Relaxed structures: P4/nmm BiOBr(001) on C2/c Ta2O5(110)

5 cells of BiOBr(001) on 2 of Ta2O5(110), with [110] along [001]; the film is strained by −0.2% and −4.7% in the plane and +3.9% along its normal. The learned potential PET-MAD placed the film on the substrate, for up to three pairs of terminations. DFT then relaxed up to 6 Å on each side of the interface, with the rest of the substrate held and the rest of the film rigid, and the same atoms of each slab alone.

The interface (30 Bi, 30 Br, 110 O and 32 Ta atoms), relaxed in r2SCAN+rVV10:
202
Lattice="5.5109 0 0 2.3409 13.3096 0 0 0 56" pbc="T T F"
O 6.576 6.513 6.773
O 4.991 13.168 6.773
O 2.091 3.45 6.906
O 6.016 10.105 6.906
Ta 2.144 1.623 7.42
Ta 6.07 8.278 7.42
O 5.141 3.926 7.827
O 3.556 10.581 7.827
O 0.434 1.407 7.926
O 4.36 8.062 7.926
Ta 1.289 5.003 8.016
Ta 5.215 11.658 8.016
O 3.337 1.763 8.783
O 1.752 8.418 8.783
O 2.851 5.627 8.863
O 6.777 12.282 8.863
Ta 4.984 2.69 9.249
Ta 3.399 9.345 9.249
O 5.647 5.959 9.339
O 4.062 12.613 9.339
O 1.294 3.523 9.675
O 5.22 10.177 9.675
O 4.011 3.858 10.409
Ta 4.089 6.007 10.384
O 2.426 10.512 10.409
Ta 2.504 12.662 10.384
O 5.396 1.186 10.487
O 3.811 7.841 10.487
O 2.562 1.565 11.407
O 6.488 8.22 11.407
Ta 2.196 3.437 11.453
O 2.304 5.546 11.505
Ta 6.122 10.092 11.453
O 6.23 12.2 11.505
O 5.046 5.787 12.185
O 3.461 12.442 12.185
O 0.659 3.413 12.445
O 4.585 10.068 12.445
Ta 2.908 0.199 12.671
Ta 1.323 6.854 12.671
O 3.414 3.611 12.954
O 1.829 10.266 12.954
O 4.437 0.906 13.423
O 2.852 7.561 13.423
Ta 4.943 4.319 13.707
Ta 3.358 10.973 13.707
O 1.682 1.105 13.932
O 5.608 7.76 13.932
O 1.221 5.385 14.192
O 5.146 12.04 14.192
O 3.976 5.638 14.84
O 2.391 12.293 14.84
Ta 5.664 1.094 14.965
O 5.304 2.971 15.014
Ta 4.079 7.749 14.965
O 3.719 9.626 15.014
O 2.548 3.305 15.87
Ta 2.188 5.182 15.919
O 6.474 9.96 15.87
Ta 6.114 11.837 15.919
O 3.876 0.638 16.044
O 2.291 7.293 16.044
O 1.12 0.891 16.692
O 5.046 7.546 16.692
O 6.17 5.171 16.952
O 4.585 11.826 16.952
Ta 2.908 1.957 17.178
Ta 6.834 8.612 17.178
O 3.414 5.37 17.461
O 7.34 12.024 17.461
O 4.437 2.665 17.93
O 2.852 9.319 17.93
Ta 4.943 6.077 18.214
Ta 3.358 12.732 18.214
O 1.682 2.863 18.439
O 5.608 9.518 18.439
O 2.806 0.489 18.699
O 6.731 7.144 18.699
O 5.554 0.737 19.359
Ta 5.657 2.853 19.436
O 3.962 7.391 19.375
Ta 4.069 9.501 19.441
O 5.289 4.726 19.5
O 3.701 11.375 19.501
O 2.468 5.082 20.429
O 6.389 11.711 20.432
Ta 3.786 0.247 20.468
O 3.86 2.422 20.49
Ta 2.189 6.918 20.491
O 2.256 9.081 20.507
O 1.065 2.747 21.187
O 4.964 9.38 21.215
O 2.226 0.32 21.483
O 6.148 6.972 21.538
Ta 2.875 3.566 21.653
Ta 6.757 10.21 21.669
O 5.006 0.588 21.975
O 3.419 7.257 22.018
O 4.498 4.497 22.214
O 2.878 11.118 22.255
Ta 1.06 1.227 22.812
Ta 4.977 7.867 22.883
O 1.837 4.804 23.007
O 5.704 11.442 23.026
O 2.717 2.335 23.076
O 6.615 8.98 23.109
Ta 5.682 4.561 23.599
Ta 4.041 11.223 23.646
O 5.715 2.672 23.907
O 4.14 9.341 24.023
O 5.227 6.406 24.147
O 3.633 13.117 24.074
Br 3.521 1.093 26.511
Br 6.128 3.901 26.517
Br 3.233 11.591 26.494
Br 3.256 6.436 26.575
Br 6.059 9.068 26.584
Bi 0.744 1.093 28.124
Bi 3.409 3.78 28.155
Bi 6.086 6.457 28.156
Bi 3.253 9.042 28.155
Bi 5.929 11.721 28.162
O 2.062 2.426 29.424
O 4.846 2.431 29.372
O 1.982 5.085 29.417
O 1.85 10.421 29.419
O 4.505 13.068 29.376
O 7.284 13.074 29.424
O 4.727 5.077 29.459
O 1.912 7.748 29.482
O 4.665 7.752 29.456
O 4.607 10.424 29.457
Bi 3.502 1.099 30.675
Bi 6.162 3.765 30.702
Bi 3.327 6.416 30.727
Bi 6.012 9.085 30.724
Bi 3.18 11.738 30.707
Br 0.743 1.096 32.315
Br 3.416 3.758 32.315
Br 6.088 6.42 32.315
Br 3.25 9.082 32.315
Br 5.923 11.744 32.315
Br 3.501 1.099 34.991
Br 0.663 3.761 34.991
Br 3.335 6.423 34.991
Br 6.008 9.085 34.991
Br 3.169 11.747 34.991
Bi 0.742 1.099 36.599
Bi 3.415 3.761 36.599
Bi 6.087 6.423 36.599
Bi 3.249 9.085 36.599
Bi 5.922 11.747 36.599
O 2.078 2.428 37.901
O 4.834 2.429 37.865
O 1.996 5.091 37.865
O 4.751 5.089 37.901
O 1.912 7.751 37.901
O 4.668 7.753 37.865
O 4.585 10.413 37.901
O 7.341 10.415 37.865
O 4.502 13.077 37.865
O 7.257 13.075 37.901
Bi 3.501 1.099 39.167
Bi 0.663 3.761 39.167
Bi 3.336 6.423 39.167
Bi 6.008 9.085 39.167
Bi 3.17 11.747 39.167
Br 0.743 1.096 40.776
Br 3.416 3.758 40.776
Br 6.088 6.42 40.776
Br 3.25 9.082 40.776
Br 5.923 11.744 40.776
Br 3.501 1.099 43.452
Br 0.663 3.761 43.452
Br 3.335 6.423 43.452
Br 6.008 9.085 43.452
Br 3.169 11.747 43.452
Bi 0.742 1.102 45.043
Bi 3.415 3.764 45.043
Bi 6.087 6.426 45.043
Bi 3.249 9.088 45.043
Bi 5.922 11.749 45.043
O 2.078 2.43 46.341
O 4.834 2.43 46.304
O 1.996 5.092 46.304
O 4.75 5.092 46.341
O 1.912 7.753 46.341
O 4.668 7.754 46.304
O 4.585 10.415 46.341
O 7.341 10.416 46.304
O 4.503 13.078 46.304
O 7.257 13.077 46.341
Bi 3.499 1.099 47.601
Bi 6.172 3.761 47.601
Bi 3.333 6.423 47.601
Bi 6.006 9.085 47.601
Bi 3.167 11.747 47.601
Br 0.746 1.097 49.24
Br 3.418 3.759 49.24
Br 6.091 6.421 49.24
Br 3.253 9.083 49.24
Br 5.925 11.745 49.24

The strained slab of P4/nmm BiOBr(001) alone (30 Bi, 30 Br and 30 O atoms), relaxed in r2SCAN+rVV10:
90
Lattice="5.5109 0 0 2.3409 13.3096 0 0 0 35.84" pbc="T T F"
Br 3.487 1.101 6.565
Br 6.16 3.763 6.565
Br 3.322 6.425 6.565
Br 5.994 9.087 6.565
Br 3.156 11.749 6.565
Bi 0.732 1.102 8.195
Bi 3.404 3.763 8.195
Bi 6.077 6.425 8.195
Bi 3.238 9.087 8.195
Bi 5.911 11.749 8.195
O 2.068 2.432 9.492
O 4.823 2.432 9.451
O 1.985 5.094 9.451
O 4.74 5.094 9.492
O 1.902 7.756 9.492
O 4.657 7.756 9.451
O 4.575 10.418 9.492
O 7.33 10.418 9.451
O 4.491 13.08 9.451
O 7.247 13.08 9.492
Bi 3.487 1.102 10.748
Bi 6.16 3.763 10.748
Bi 3.321 6.425 10.748
Bi 5.994 9.087 10.748
Bi 3.155 11.749 10.748
Br 0.732 1.101 12.357
Br 3.405 3.763 12.357
Br 6.077 6.425 12.357
Br 3.239 9.087 12.357
Br 5.911 11.749 12.357
Br 3.49 1.104 15.033
Br 6.162 3.765 15.033
Br 3.324 6.427 15.033
Br 5.996 9.089 15.033
Br 3.158 11.751 15.033
Bi 0.731 1.103 16.64
Bi 3.404 3.765 16.64
Bi 6.076 6.427 16.64
Bi 3.238 9.089 16.64
Bi 5.91 11.751 16.64
O 2.067 2.432 17.942
O 4.823 2.434 17.907
O 1.984 5.096 17.907
O 4.739 5.094 17.942
O 1.901 7.756 17.942
O 4.657 7.758 17.907
O 4.574 10.418 17.942
O 7.33 10.42 17.907
O 4.491 13.082 17.907
O 7.246 13.08 17.942
Bi 3.49 1.104 19.209
Bi 6.163 3.766 19.209
Bi 3.324 6.428 19.209
Bi 5.997 9.09 19.209
Bi 3.159 11.752 19.209
Br 0.732 1.101 20.817
Br 3.405 3.763 20.817
Br 6.077 6.425 20.817
Br 3.239 9.087 20.817
Br 5.911 11.749 20.817
Br 3.49 1.104 23.494
Br 6.162 3.765 23.494
Br 3.324 6.427 23.494
Br 5.996 9.089 23.494
Br 3.158 11.751 23.494
Bi 0.731 1.106 25.084
Bi 3.404 3.768 25.084
Bi 6.076 6.43 25.084
Bi 3.238 9.092 25.084
Bi 5.91 11.754 25.084
O 4.823 2.434 26.346
O 1.985 5.096 26.346
O 4.657 7.758 26.346
O 7.33 10.42 26.346
O 4.491 13.082 26.346
O 2.067 2.434 26.383
O 4.739 5.096 26.383
O 1.901 7.758 26.383
O 4.573 10.42 26.383
O 7.246 13.082 26.383
Bi 3.488 1.104 27.643
Bi 6.16 3.766 27.643
Bi 3.322 6.428 27.643
Bi 5.995 9.09 27.643
Bi 3.156 11.752 27.643
Br 0.735 1.102 29.282
Br 3.407 3.764 29.282
Br 6.08 6.426 29.282
Br 3.241 9.088 29.282
Br 5.914 11.75 29.282
